Relaxed point defects in ZrO2 (Pca21)

Each is one defect in a periodic cell, named by the atoms that it adds and removes. Nearby atoms may have rearranged, and its site needn't be the most stable one. Unless it was free, the lattice is the bulk crystal's, which may come from another functional.

One interstitial Li atom (LiO128Zr64, charge +1), loosely relaxed in r2SCAN:
193
Lattice="0 10.1458 10.1966 0 10.1458 -10.1966 -10.5737 10.1458 0" pbc="T T T"
O -1.204 10.33 -8.911
O -3.86 15.045 -8.917
O -6.498 15.422 -8.915
O -1.94 13.034 -8.375
O -7.212 18.119 -8.372
Zr -0.161 8.964 -7.647
Zr -2.803 11.337 -7.646
Zr -5.445 14.042 -7.648
Zr -8.085 16.404 -7.647
O -1.432 10.334 -6.361
O -4.069 15.038 -6.366
O -6.714 15.408 -6.365
O -9.371 20.112 -6.353
O -0.71 7.953 -5.833
O -3.353 12.337 -5.814
O -5.991 13.032 -5.819
O -0.716 13.034 -5.822
O -8.64 17.414 -5.827
O -3.348 17.412 -5.816
O -5.993 18.097 -5.833
O -8.656 22.493 -5.788
Zr -2.485 8.952 -5.108
Zr -5.122 11.333 -5.101
Zr -7.762 14.037 -5.099
Zr -2.484 14.044 -5.099
Zr -10.413 16.403 -5.105
Zr -5.126 16.403 -5.098
Zr -7.764 19.098 -5.088
Zr -10.43 21.488 -5.086
O -1.21 5.263 -3.818
O -3.861 9.957 -3.83
O -6.507 10.338 -3.812
O -1.217 10.328 -3.822
O -9.145 15.035 -3.818
O -3.865 15.022 -3.81
O -6.498 15.399 -3.815
O -1.221 15.407 -3.816
O -9.144 20.111 -3.815
O -3.855 20.11 -3.816
O -6.495 20.482 -3.815
O -9.147 25.177 -3.819
O -1.923 7.96 -3.274
O -7.212 13.029 -3.267
O -1.921 13.023 -3.284
O -9.852 17.421 -3.285
O -4.574 17.412 -3.27
O -7.209 18.105 -3.277
O -1.931 18.103 -3.266
O -9.868 22.479 -3.256
O -7.21 23.179 -3.285
O -4.571 12.322 -3.25
Zr -0.164 3.891 -2.553
Zr -2.799 6.265 -2.557
Zr -5.451 8.958 -2.556
Zr -0.143 8.973 -2.555
Zr -8.108 11.326 -2.598
Zr -2.771 11.316 -2.589
Zr -8.092 16.42 -2.569
Zr -2.807 16.401 -2.558
Zr -8.081 21.482 -2.553
Zr -5.444 14.018 -2.542
Zr -0.156 14.038 -2.549
Zr -5.436 19.118 -2.546
O -1.421 5.271 -1.271
O -4.017 9.935 -1.286
O -1.402 10.347 -1.272
O -4.066 15.02 -1.26
O -9.358 15.063 -1.274
O -6.691 15.424 -1.282
O -1.418 15.42 -1.268
O -9.341 20.108 -1.267
O -4.061 20.111 -1.268
O -6.704 20.487 -1.268
O -9.349 25.184 -1.271
O -6.731 10.381 -1.233
O -8.671 12.407 -0.753
O -3.301 12.353 -0.754
O -0.712 2.895 -0.725
O -3.338 7.261 -0.72
O -5.984 7.976 -0.721
O -0.688 7.965 -0.73
O -6.03 12.974 -0.668
O -0.691 13.05 -0.714
O -8.624 17.407 -0.721
O -3.342 17.41 -0.724
O -5.984 18.11 -0.719
O -0.699 18.113 -0.716
O -8.627 22.49 -0.725
O -3.353 22.494 -0.729
O -5.992 23.184 -0.725
O -8.634 27.553 -0.736
Zr -2.483 3.899 -0.004
Zr -5.112 6.261 0
Zr -7.768 8.914 0.009
Zr -2.44 8.947 -0.007
Zr -10.432 11.347 0.01
Zr -4.925 11.319 -0.009
Zr -2.456 14.068 0.006
Zr -7.792 14.17 -0.023
Zr -10.42 16.419 0.005
Zr -5.103 16.42 -0.003
Zr -7.759 19.113 -0.002
Zr -2.474 19.113 0.003
Zr -10.398 21.485 -0.002
Zr -5.117 21.484 -0.001
Zr -7.762 24.192 -0.002
Zr -10.406 26.555 -0.006
Li -7.32 11.664 0.114
O -1.218 5.266 1.281
O -9.095 10.019 1.279
O -3.811 9.97 1.282
O -1.192 10.337 1.287
O -6.467 10.385 1.266
O -3.856 15.041 1.28
O -9.15 15.056 1.286
O -6.512 15.407 1.272
O -1.207 15.417 1.281
O -9.131 20.115 1.28
O -3.85 20.113 1.281
O -6.494 20.486 1.282
O -9.143 25.192 1.28
O -7.25 12.974 1.732
O -4.568 7.29 1.819
O -1.914 7.954 1.82
O -9.882 12.343 1.848
O -4.521 12.353 1.811
O -1.915 13.036 1.82
O -9.857 17.423 1.826
O -4.573 17.414 1.824
O -7.216 18.108 1.831
O -1.93 18.102 1.83
O -9.849 22.489 1.829
O -4.576 22.489 1.829
O -7.216 23.186 1.825
O -9.839 27.587 1.804
Zr -5.444 8.98 2.546
Zr -5.455 14.023 2.523
Zr -0.151 14.037 2.548
Zr -5.443 19.116 2.544
Zr -0.169 3.894 2.553
Zr -2.805 6.267 2.551
Zr -0.146 8.971 2.553
Zr -8.107 11.346 2.647
Zr -2.764 11.346 2.575
Zr -8.093 16.428 2.566
Zr -2.803 16.404 2.551
Zr -8.08 21.483 2.551
O -1.43 5.266 3.831
O -4.068 9.97 3.827
O -6.716 10.317 3.842
O -1.416 10.329 3.841
O -9.357 15.036 3.833
O -4.081 15.017 3.818
O -6.709 15.398 3.819
O -1.425 15.406 3.829
O -9.345 20.108 3.828
O -4.069 20.107 3.828
O -6.703 20.482 3.834
O -9.352 25.185 3.828
O -6.028 12.992 4.308
O -0.704 7.957 4.378
O -3.349 12.339 4.386
O -0.712 13.024 4.365
O -8.637 17.409 4.386
O -3.353 17.401 4.374
O -5.997 18.097 4.371
O -8.633 22.482 4.384
Zr -2.476 8.956 5.106
Zr -5.121 11.331 5.1
Zr -2.48 14.043 5.096
Zr -7.763 14.054 5.101
Zr -10.421 16.405 5.102
Zr -5.119 16.399 5.086
Zr -7.761 19.111 5.091
Zr -10.411 21.476 5.09
O -1.213 10.337 6.386
O -3.858 15.043 6.374
O -6.503 15.408 6.369
O -9.152 20.097 6.371
O -4.571 12.347 6.912
O -1.928 13.036 6.922
O -9.864 17.41 6.93
O -4.578 17.422 6.922
O -7.22 18.11 6.933
O -9.863 22.486 6.91
Zr -2.798 11.338 7.647
Zr -5.44 14.04 7.649
Zr -8.093 16.401 7.637
Zr -0.158 8.966 7.654
O -1.426 10.343 8.935
O -4.064 15.04 8.926
O -6.705 15.419 8.923
O -9.357 20.133 8.932

One interstitial Al atom (AlO64Zr32, charge +3), loosely relaxed in r2SCAN:
97
Lattice="10.5737 0 0 5.2868 -10.1458 0 5.2868 0 -10.1966" pbc="T T T"
Zr 16.49 -8.933 -10.16
Zr 18.709 -6.176 -10.188
Zr 8.042 -1.353 -10.157
Zr 13.476 -1.238 -10.176
Zr 10.72 -8.923 -10.124
Al 13.827 -8.739 -9.99
O 12.53 -9.815 -9.133
O 14.965 -9.857 -9.002
O 11.993 -5.207 -8.895
O 17.304 -5.166 -8.9
O 14.648 -4.922 -8.916
O 9.367 -4.834 -8.899
O 12.279 -0.093 -8.865
O 20.182 -10.07 -8.842
O 13.885 -7.415 -8.628
O 6.159 -2.652 -8.587
O 8.703 -7.287 -8.462
O 16.741 -7.848 -8.387
O 11.342 -2.8 -8.428
O 14.004 -2.285 -8.38
O 8.691 -2.148 -8.38
O 11.284 -7.897 -8.258
Zr 15.713 -6.263 -7.676
Zr 10.46 -1.146 -7.669
Zr 10.383 -6.243 -7.623
Zr 7.792 -3.86 -7.639
Zr 13.028 -3.874 -7.6
Zr 18.463 -8.881 -7.51
Zr 5.109 -1.302 -7.503
Zr 13.07 -8.751 -7.285
O 14.406 -10.038 -6.372
O 6.457 -5.28 -6.368
O 14.432 -4.922 -6.364
O 11.753 -0.164 -6.355
O 6.471 -0.115 -6.43
O 9.1 -10.035 -6.272
O 11.756 -5.267 -6.337
O 9.088 -4.901 -6.341
O 14.879 -7.457 -6.112
O 9.717 -7.358 -5.889
O 7.091 -2.833 -5.925
O 9.811 -2.246 -5.892
O 17.682 -7.924 -5.796
O 12.453 -2.895 -5.831
O 4.49 -2.263 -5.795
O 12.347 -7.894 -5.621
Zr 15.961 -8.975 -5.123
Zr 8.062 -6.257 -5.062
Zr 13.353 -6.196 -5.05
Zr 5.425 -3.932 -5.071
Zr 10.67 -3.891 -5.078
Zr 8.067 -1.232 -5.117
Zr 10.631 -8.991 -5.038
Zr 13.302 -1.239 -5.041
O 6.662 -0.225 -3.858
O 14.605 -9.978 -3.833
O 11.946 -5.308 -3.786
O 6.686 -5.242 -3.807
O 9.338 -4.936 -3.8
O 14.606 -4.904 -3.816
O 11.924 -0.204 -3.834
O 9.289 -9.985 -3.745
O 5.973 -7.939 -3.321
O 8.632 -7.302 -3.273
O 13.967 -7.295 -3.344
O 5.984 -2.866 -3.277
O 11.278 -2.874 -3.315
O 3.34 -2.214 -3.255
O 8.639 -2.223 -3.348
O 11.237 -8.03 -3.191
Zr 7.69 -9 -2.631
Zr 13.085 -9.004 -2.626
Zr 7.764 -3.865 -2.565
Zr 13.015 -3.914 -2.576
Zr 5.113 -6.267 -2.528
Zr 10.403 -6.321 -2.529
Zr 5.105 -1.201 -2.524
Zr 10.4 -1.176 -2.541
O 6.501 -5.222 -1.27
O 3.861 -4.852 -1.273
O 9.175 -4.905 -1.284
O 1.129 -0.156 -1.258
O 6.568 -0.237 -1.274
O 8.976 -9.917 -1.175
O 14.417 -9.944 -1.237
O 11.767 -5.305 -1.242
O 12.651 -7.863 -0.85
O 12.468 -2.921 -0.82
O 9.851 -2.245 -0.798
O 7.263 -7.88 -0.743
O 4.649 -7.208 -0.709
O 7.236 -2.891 -0.731
O 4.549 -2.161 -0.722
O 9.806 -7.468 -0.604
Zr 8.035 -6.039 -0.026
Zr 10.747 -3.897 -0.023
Zr 5.449 -3.841 -0.003

One interstitial Al atom (AlO64Zr32, charge +1), loosely relaxed in r2SCAN:
97
Lattice="10.5737 0 0 5.2868 -10.1458 0 5.2868 0 -10.1966" pbc="T T T"
Zr 13.378 -6.283 -10.186
O 14.599 -9.973 -8.951
O 9.312 -4.841 -8.979
O 6.673 -0.15 -8.97
O 11.908 -0.248 -8.96
O 19.95 -9.755 -8.868
O 17.279 -5.302 -8.923
O 12.04 -5.154 -8.95
O 14.643 -4.858 -8.927
O 11.245 -7.721 -8.566
O 16.478 -7.947 -8.431
O 13.872 -7.258 -8.364
O 6.007 -2.887 -8.379
O 11.265 -2.906 -8.356
O 8.604 -2.188 -8.369
O 13.937 -2.082 -8.366
O 8.689 -7.347 -8.238
Zr 18.004 -9 -7.675
Zr 15.643 -6.231 -7.652
Zr 10.484 -5.933 -7.702
Zr 7.726 -3.886 -7.653
Zr 13.11 -3.802 -7.656
Zr 10.342 -1.207 -7.678
Zr 12.944 -8.989 -7.566
Zr 5.201 -1.138 -7.618
Al 10.015 -8.542 -7.55
O 14.461 -9.961 -6.366
O 9.096 -9.864 -6.421
O 6.512 -5.296 -6.396
O 11.847 -5.217 -6.367
O 9.193 -4.877 -6.396
O 14.453 -4.866 -6.381
O 11.746 -0.21 -6.384
O 6.676 -0.493 -6.243
O 9.955 -7.35 -6.067
O 12.58 -7.999 -5.763
O 17.729 -7.968 -5.837
O 15.16 -7.25 -5.825
O 7.282 -3.007 -5.763
O 12.532 -2.868 -5.82
O 4.596 -2.182 -5.827
O 9.892 -2.217 -5.828
Zr 8.118 -6.293 -5.174
Zr 10.883 -9.087 -5.105
Zr 15.968 -8.973 -5.076
Zr 13.411 -6.261 -5.096
Zr 5.475 -3.899 -5.111
Zr 10.77 -3.877 -5.071
Zr 8.165 -1.255 -5.065
Zr 13.4 -1.181 -5.117
O 9.393 -10.008 -3.856
O 6.743 -5.328 -3.854
O 9.376 -4.931 -3.855
O 12.015 -0.205 -3.86
O 14.658 -10.003 -3.79
O 12.022 -5.274 -3.82
O 14.665 -4.906 -3.834
O 6.765 -0.227 -3.766
O 8.699 -7.321 -3.416
O 11.331 -7.963 -3.273
O 13.957 -7.285 -3.289
O 6.01 -2.935 -3.26
O 11.306 -2.911 -3.265
O 3.366 -2.212 -3.294
O 5.995 -8.004 -3.245
O 8.685 -2.255 -3.231
Zr 7.812 -8.982 -2.636
Zr 5.144 -6.269 -2.576
Zr 10.428 -6.283 -2.572
Zr 7.788 -3.953 -2.58
Zr 13.09 -3.905 -2.557
Zr 5.149 -1.216 -2.572
Zr 13.067 -8.962 -2.53
Zr 10.432 -1.228 -2.548
O 9.15 -9.972 -1.314
O 14.469 -9.976 -1.256
O 6.515 -5.269 -1.282
O 11.82 -5.299 -1.276
O 3.88 -4.903 -1.291
O 9.164 -4.904 -1.282
O 1.266 -0.222 -1.329
O 6.512 -0.199 -1.276
O 7.234 -7.954 -0.813
O 4.54 -7.279 -0.768
O 9.838 -7.284 -0.774
O 12.501 -7.986 -0.683
O 1.949 -2.907 -0.729
O 7.238 -2.867 -0.74
O 4.578 -2.178 -0.732
O 9.887 -2.184 -0.692
Zr 5.502 -8.96 -0.174
Zr 10.666 -9.006 -0.068
Zr 5.469 -3.855 -0.06
Zr 13.369 -6.272 -0.028
Zr 10.76 -3.906 -0.017
Zr 2.792 -1.177 -0.017
Zr 8.102 -1.199 -0.02

One interstitial Al atom (AlO64Zr32, charge -1), loosely relaxed in r2SCAN:
97
Lattice="10.5737 0 0 5.2868 -10.1458 0 5.2868 0 -10.1966" pbc="T T T"
Zr 13.403 -6.277 -10.181
Zr 18.582 -6.348 -10.152
Zr 16.043 -3.894 -10.174
Zr 13.405 -1.159 -10.195
O 14.638 -9.943 -8.991
O 20.064 -9.838 -8.965
O 6.724 -0.164 -8.976
O 12.056 -5.176 -8.927
O 17.335 -5.183 -8.913
O 9.347 -4.858 -8.946
O 14.663 -4.898 -8.91
O 11.913 -0.172 -8.938
O 16.676 -7.669 -8.805
O 11.217 -7.764 -8.56
O 6.021 -2.866 -8.359
O 11.285 -2.89 -8.35
O 8.633 -2.184 -8.395
O 13.941 -2.11 -8.373
O 8.667 -7.358 -8.268
O 13.894 -7.293 -8.347
Zr 10.493 -5.981 -7.69
Zr 13.12 -3.817 -7.65
Zr 10.357 -1.159 -7.682
Zr 12.93 -9.011 -7.58
Al 9.89 -8.595 -7.626
Zr 15.642 -6.349 -7.584
Zr 7.759 -3.872 -7.646
Zr 5.201 -1.135 -7.635
Zr 17.782 -8.876 -7.524
O 9.075 -9.888 -6.476
O 14.425 -10.018 -6.393
O 6.538 -5.339 -6.384
O 11.845 -5.247 -6.353
O 9.214 -4.886 -6.382
O 14.459 -4.852 -6.367
O 6.668 -0.502 -6.263
O 11.805 -0.365 -6.324
O 9.932 -7.382 -6.099
O 12.572 -8.011 -5.779
O 7.272 -3.029 -5.751
O 12.554 -2.927 -5.788
O 4.6 -2.185 -5.812
O 9.876 -2.247 -5.834
O 15.141 -7.168 -5.715
O 7.256 -7.984 -5.62
Zr 10.852 -9.092 -5.158
Zr 15.989 -8.968 -5.16
Zr 8.135 -6.25 -5.117
Zr 13.394 -6.249 -5.076
Zr 5.467 -3.924 -5.116
Zr 10.781 -3.874 -5.068
Zr 8.156 -1.271 -5.075
Zr 13.39 -1.183 -5.133
O 9.36 -9.994 -3.894
O 14.623 -10.021 -3.839
O 6.733 -5.314 -3.824
O 12.02 -5.263 -3.789
O 9.383 -4.915 -3.833
O 14.652 -4.886 -3.805
O 6.717 -0.252 -3.801
O 11.998 -0.206 -3.844
O 8.699 -7.279 -3.353
O 11.312 -7.954 -3.349
O 13.941 -7.276 -3.286
O 6.001 -2.934 -3.253
O 11.296 -2.902 -3.258
O 3.353 -2.207 -3.267
O 5.974 -7.997 -3.167
O 8.673 -2.254 -3.226
Zr 7.788 -8.962 -2.656
Zr 13.064 -8.985 -2.618
Zr 10.443 -6.289 -2.563
Zr 5.128 -1.21 -2.599
Zr 10.427 -1.201 -2.571
Zr 5.109 -6.276 -2.541
Zr 7.774 -3.935 -2.545
Zr 13.084 -3.904 -2.516
O 9.161 -9.969 -1.354
O 14.463 -9.966 -1.305
O 6.503 -5.264 -1.255
O 9.152 -4.892 -1.263
O 1.275 -0.226 -1.334
O 6.531 -0.226 -1.296
O 11.781 -5.285 -1.24
O 3.837 -4.919 -1.245
O 12.512 -7.974 -0.876
O 7.26 -7.957 -0.781
O 9.823 -7.295 -0.818
O 4.532 -7.268 -0.734
O 1.945 -2.884 -0.719
O 7.248 -2.863 -0.707
O 4.59 -2.187 -0.744
O 9.886 -2.167 -0.692
Zr 5.506 -8.958 -0.203
Zr 10.717 -8.991 -0.119
Zr 5.464 -3.858 -0.026
Zr 2.817 -1.16 -0.036

One interstitial Al atom (AlO64Zr32, atomic moments summing to 0.7 μB), loosely relaxed in r2SCAN:
97
Lattice="10.5737 0 0 5.2868 -10.1458 0 5.2868 0 -10.1966" pbc="T T T"
Zr 13.38 -6.277 -10.191
Zr 18.644 -6.296 -10.195
Zr 13.393 -1.168 -10.194
O 14.613 -9.95 -8.955
O 9.326 -4.839 -8.967
O 6.707 -0.147 -8.967
O 20.013 -9.813 -8.92
O 12.04 -5.159 -8.943
O 17.295 -5.245 -8.925
O 14.644 -4.848 -8.931
O 11.91 -0.216 -8.935
O 16.501 -7.822 -8.566
O 11.218 -7.745 -8.563
O 13.855 -7.246 -8.375
O 6.02 -2.871 -8.381
O 8.625 -2.18 -8.375
O 13.94 -2.094 -8.362
O 8.662 -7.349 -8.284
O 11.277 -2.893 -8.348
Zr 15.644 -6.22 -7.666
Zr 10.482 -5.96 -7.7
Zr 7.744 -3.87 -7.654
Zr 13.105 -3.799 -7.651
Zr 10.358 -1.171 -7.664
Zr 12.943 -8.981 -7.575
Al 9.931 -8.57 -7.594
Zr 5.207 -1.13 -7.624
Zr 17.889 -8.962 -7.542
O 14.448 -9.986 -6.373
O 9.095 -9.894 -6.429
O 6.519 -5.306 -6.393
O 11.843 -5.242 -6.366
O 9.198 -4.883 -6.394
O 14.457 -4.862 -6.379
O 11.791 -0.355 -6.291
O 6.674 -0.495 -6.246
O 9.925 -7.372 -6.094
O 15.146 -7.256 -5.863
O 12.563 -7.999 -5.775
O 7.277 -3.014 -5.762
O 12.553 -2.921 -5.789
O 4.602 -2.193 -5.824
O 9.879 -2.243 -5.827
O 7.173 -7.962 -5.737
Zr 10.865 -9.091 -5.14
Zr 15.985 -8.992 -5.11
Zr 8.125 -6.264 -5.149
Zr 13.419 -6.266 -5.107
Zr 5.472 -3.903 -5.109
Zr 10.779 -3.881 -5.072
Zr 8.163 -1.263 -5.068
Zr 13.402 -1.194 -5.112
O 9.383 -10.004 -3.864
O 14.648 -10.017 -3.809
O 6.744 -5.319 -3.839
O 12.031 -5.28 -3.816
O 9.38 -4.93 -3.849
O 14.667 -4.913 -3.829
O 6.747 -0.236 -3.777
O 12.015 -0.212 -3.824
O 8.7 -7.309 -3.401
O 11.325 -7.96 -3.308
O 13.968 -7.3 -3.318
O 6.01 -2.93 -3.257
O 11.303 -2.917 -3.257
O 3.373 -2.218 -3.274
O 5.988 -8.003 -3.225
O 8.684 -2.257 -3.229
Zr 7.807 -8.975 -2.636
Zr 13.06 -8.97 -2.563
Zr 5.138 -6.277 -2.562
Zr 10.438 -6.287 -2.572
Zr 7.784 -3.938 -2.562
Zr 5.146 -1.207 -2.573
Zr 10.434 -1.22 -2.555
Zr 13.09 -3.912 -2.546
O 9.156 -9.968 -1.32
O 14.465 -9.969 -1.28
O 6.509 -5.26 -1.272
O 11.808 -5.289 -1.269
O 3.867 -4.912 -1.275
O 9.161 -4.894 -1.28
O 1.27 -0.227 -1.319
O 6.521 -0.203 -1.273
O 12.499 -7.967 -0.763
O 7.237 -7.949 -0.809
O 4.538 -7.278 -0.768
O 9.827 -7.283 -0.798
O 1.954 -2.895 -0.729
O 7.246 -2.859 -0.722
O 4.588 -2.175 -0.731
O 9.886 -2.17 -0.692
Zr 5.501 -8.968 -0.183
Zr 10.687 -8.988 -0.069
Zr 10.766 -3.889 -0.016
Zr 5.471 -3.847 -0.04
Zr 2.808 -1.168 -0.016

One interstitial Al atom (AlO64Zr32, charge +2, atomic moments summing to 0.6 μB), loosely relaxed in r2SCAN:
97
Lattice="10.5737 0 0 5.2868 -10.1458 0 5.2868 0 -10.1966" pbc="T T T"
O 9.32 -4.859 -8.971
O 11.904 -0.257 -8.958
O 14.609 -9.965 -8.936
O 17.282 -5.306 -8.926
O 12.034 -5.19 -8.949
O 14.641 -4.853 -8.935
O 6.692 -0.138 -8.934
O 19.991 -9.782 -8.845
O 11.249 -7.803 -8.46
O 16.46 -7.942 -8.443
O 13.883 -7.248 -8.38
O 6.002 -2.908 -8.396
O 11.26 -2.925 -8.356
O 8.602 -2.192 -8.37
O 13.928 -2.094 -8.363
O 8.669 -7.364 -8.244
Zr 17.95 -8.997 -7.668
Zr 15.653 -6.21 -7.654
Zr 10.498 -5.948 -7.686
Zr 7.744 -3.907 -7.66
Zr 13.1 -3.818 -7.653
Zr 10.346 -1.234 -7.67
Zr 13.053 -8.97 -7.6
Zr 5.194 -1.227 -7.641
Al 9.922 -8.529 -7.534
O 14.447 -9.967 -6.362
O 9.132 -9.833 -6.436
O 6.514 -5.28 -6.393
O 11.844 -5.206 -6.364
O 9.189 -4.881 -6.395
O 14.454 -4.866 -6.381
O 11.738 -0.205 -6.375
O 6.606 -0.371 -6.297
O 9.953 -7.351 -6.062
O 12.574 -7.985 -5.794
O 17.721 -7.96 -5.838
O 15.155 -7.26 -5.843
O 7.248 -2.953 -5.811
O 12.526 -2.853 -5.824
O 4.593 -2.176 -5.846
O 9.873 -2.212 -5.826
Zr 8.111 -6.287 -5.163
Zr 15.968 -8.962 -5.054
Zr 13.41 -6.264 -5.095
Zr 5.47 -3.9 -5.108
Zr 10.768 -3.862 -5.065
Zr 8.126 -1.236 -5.085
Zr 13.403 -1.174 -5.118
Zr 10.863 -9.038 -5.049
O 6.743 -5.315 -3.858
O 9.372 -4.926 -3.858
O 9.393 -10.01 -3.849
O 14.656 -10.001 -3.79
O 12.024 -5.272 -3.823
O 14.67 -4.91 -3.832
O 6.762 -0.216 -3.781
O 12.021 -0.201 -3.849
O 8.712 -7.331 -3.424
O 11.343 -7.959 -3.264
O 13.969 -7.293 -3.292
O 6.016 -2.925 -3.276
O 11.304 -2.913 -3.256
O 3.371 -2.217 -3.312
O 8.679 -2.243 -3.258
O 6.007 -7.995 -3.239
Zr 7.812 -8.98 -2.618
Zr 5.146 -6.267 -2.566
Zr 10.433 -6.267 -2.579
Zr 7.791 -3.936 -2.588
Zr 13.096 -3.908 -2.56
Zr 5.148 -1.224 -2.567
Zr 13.085 -8.97 -2.524
Zr 10.43 -1.226 -2.549
O 9.153 -9.979 -1.305
O 6.529 -5.268 -1.288
O 11.83 -5.308 -1.281
O 3.887 -4.908 -1.288
O 9.178 -4.898 -1.297
O 1.265 -0.226 -1.312
O 6.518 -0.206 -1.282
O 14.474 -9.976 -1.247
O 7.237 -7.957 -0.784
O 9.84 -7.285 -0.79
O 12.508 -7.998 -0.678
O 4.558 -7.279 -0.743
O 1.951 -2.91 -0.729
O 7.235 -2.871 -0.742
O 4.576 -2.186 -0.733
O 9.882 -2.19 -0.694
Zr 5.507 -8.972 -0.152
Zr 10.672 -9.005 -0.084
Zr 5.467 -3.87 -0.061
Zr 8.106 -6.265 -0.015
Zr 13.375 -6.282 -0.026
Zr 10.764 -3.919 -0.042
Zr 2.793 -1.187 -0.014
Zr 8.099 -1.205 -0.023

One interstitial Fe atom (FeO64Zr32, charge +2), loosely relaxed in r2SCAN:
97
Lattice="10.5737 0 0 5.2868 -10.1458 0 5.2868 0 -10.1966" pbc="T T T"
Zr 16.319 -8.972 -10.167
Zr 18.695 -6.217 -10.188
Zr 10.743 -3.859 -10.19
Zr 8.108 -1.292 -10.191
Zr 13.461 -1.214 -10.183
Zr 10.734 -8.928 -10.149
Fe 13.844 -8.692 -9.949
O 12.45 -9.911 -9.104
O 20.139 -10.044 -8.855
O 14.914 -9.934 -8.928
O 11.998 -5.225 -8.898
O 17.307 -5.199 -8.902
O 9.369 -4.854 -8.903
O 14.659 -4.883 -8.911
O 12.214 -0.133 -8.878
O 13.899 -7.321 -8.51
O 6.099 -2.738 -8.49
O 16.68 -7.891 -8.384
O 8.682 -7.276 -8.417
O 11.321 -2.84 -8.398
O 8.68 -2.168 -8.387
O 13.965 -2.245 -8.358
O 11.28 -7.908 -8.295
Zr 15.728 -6.251 -7.669
Zr 18.428 -8.918 -7.566
Zr 10.402 -6.241 -7.63
Zr 7.797 -3.866 -7.644
Zr 13.044 -3.885 -7.613
Zr 10.466 -1.183 -7.625
Zr 5.089 -1.289 -7.515
Zr 13.065 -8.844 -7.409
O 6.491 -5.272 -6.368
O 14.447 -4.9 -6.363
O 6.477 -0.147 -6.422
O 9.113 -10.002 -6.29
O 14.421 -10.005 -6.342
O 11.785 -5.264 -6.343
O 9.123 -4.885 -6.347
O 11.773 -0.169 -6.347
O 15.028 -7.358 -5.98
O 7.15 -2.849 -5.882
O 9.835 -2.226 -5.855
O 7.178 -7.939 -5.803
O 9.802 -7.301 -5.842
O 12.48 -2.885 -5.824
O 4.523 -2.238 -5.78
O 12.425 -7.917 -5.686
Zr 10.676 -8.971 -5.055
Zr 15.994 -8.959 -5.108
Zr 8.085 -6.254 -5.079
Zr 13.381 -6.217 -5.066
Zr 5.452 -3.929 -5.079
Zr 10.709 -3.893 -5.083
Zr 8.083 -1.214 -5.094
Zr 13.328 -1.215 -5.045
O 9.329 -9.975 -3.763
O 14.634 -9.964 -3.811
O 11.973 -5.289 -3.795
O 6.707 -5.242 -3.809
O 9.356 -4.91 -3.804
O 14.633 -4.892 -3.812
O 6.694 -0.2 -3.849
O 11.965 -0.189 -3.817
O 5.993 -7.934 -3.31
O 8.654 -7.28 -3.278
O 13.961 -7.274 -3.306
O 6.008 -2.864 -3.286
O 11.291 -2.872 -3.298
O 8.647 -2.202 -3.307
O 11.263 -7.997 -3.213
O 3.351 -2.199 -3.242
Zr 7.729 -8.972 -2.602
Zr 13.088 -8.981 -2.589
Zr 7.78 -3.867 -2.552
Zr 13.038 -3.904 -2.56
Zr 5.128 -6.258 -2.528
Zr 10.414 -6.285 -2.547
Zr 5.143 -1.2 -2.55
Zr 10.42 -1.173 -2.539
O 6.504 -5.213 -1.271
O 3.862 -4.866 -1.266
O 9.182 -4.89 -1.281
O 1.185 -0.16 -1.265
O 6.573 -0.235 -1.279
O 9.066 -9.916 -1.201
O 14.447 -9.935 -1.235
O 11.778 -5.293 -1.247
O 12.598 -7.9 -0.799
O 7.209 -7.837 -0.802
O 1.928 -2.906 -0.775
O 9.878 -2.216 -0.765
O 4.626 -7.225 -0.711
O 7.254 -2.889 -0.716
O 4.598 -2.17 -0.738
O 9.786 -7.391 -0.62
Zr 8.064 -6.089 -0.02
Zr 10.755 -3.888 -0.015
